Relaxed structures from a DFT study of gaseous LaCl3(C2H4); name: trichloro(ethylene)lanthanum

They can include metastable forms and fragments. An ion may have rearranged or come apart. Learned potentials proposed many of the starting structures.

The neutral form of LaCl3(C2H4) (2 C, 3 Cl, 4 H and 1 La atoms, singlet), relaxed in ωB97X-D3(BJ):
10
pbc="F F F"
La 0.793 -0.331 -1.49
Cl 3.182 0.084 -0.522
Cl -0.52 1.634 -2.601
Cl -0.142 -2.759 -1.69
C -0.064 0.656 1.206
C -1.031 -0.206 0.889
H -0.085 1.682 0.845
H 0.767 0.376 1.846
H -1.033 -1.228 1.257
H -1.867 0.092 0.259

The cation of LaCl3(C2H4) (2 C, 3 Cl, 4 H and 1 La atoms, charge +1, doublet), relaxed in ωB97X-D3(BJ):
10
pbc="F F F"
La 1.572 -1.407 -1.684
Cl 2.568 -1.834 0.597
Cl 0.836 1.206 -1.313
Cl -0.823 -2.221 -1.511
C -0.394 0.338 1.16
C -0.877 1.079 0.068
H -0.524 -0.737 1.197
H 0.144 0.823 1.966
H -1.546 0.598 -0.636
H -0.957 2.156 0.157

The anion of LaCl3(C2H4) (2 C, 3 Cl, 4 H and 1 La atoms, charge -1, doublet), relaxed in ωB97X-D3(BJ):
10
pbc="F F F"
La 0.625 -0.255 -1.2
Cl 3.275 0.135 -0.857
Cl -0.452 1.463 -2.962
Cl 0.254 -2.875 -1.715
C -0.008 0.61 1.24
C -1.13 -0.14 0.819
H -0.02 1.696 1.195
H 0.736 0.176 1.903
H -1.266 -1.169 1.143
H -2.016 0.359 0.433

The neutral form of LaCl2(C2H4) (2 C, 2 Cl, 4 H and 1 La atoms, doublet), relaxed in ωB97X-D3(BJ):
9
pbc="F F F"
La -1.008 0.175 -1.126
Cl -2.03 2.575 -1.39
Cl -1.37 -1.926 -2.649
C 0.138 -0.315 1.204
C 1.178 0.068 0.345
H -0.033 -1.366 1.425
H -0.276 0.395 1.916
H 1.821 -0.683 -0.108
H 1.579 1.077 0.383

The cation of LaCl2(C2H4) (2 C, 2 Cl, 4 H and 1 La atoms, charge +1, singlet), relaxed in ωB97X-D3(BJ):
9
pbc="F F F"
La -0.505 0.648 -1.781
Cl -2.474 1.647 -0.584
Cl -0.944 -1.775 -2.283
C 0.079 -0.05 1.11
C 1.211 -0.096 0.398
H -0.63 -0.876 1.101
H -0.166 0.796 1.745
H 1.476 -0.99 -0.169
H 1.954 0.696 0.464

The anion of LaCl2(C2H4) (2 C, 2 Cl, 4 H and 1 La atoms, charge -1, singlet), relaxed in ωB97X-D3(BJ):
9
pbc="F F F"
La -0.955 0.176 -1.1
Cl -2.087 2.652 -1.408
Cl -1.424 -2.001 -2.694
C -0.021 -0.314 1.108
C 1.125 0.111 0.183
H 0.045 -1.348 1.462
H -0.186 0.349 1.964
H 1.877 -0.664 0.004
H 1.626 1.038 0.48
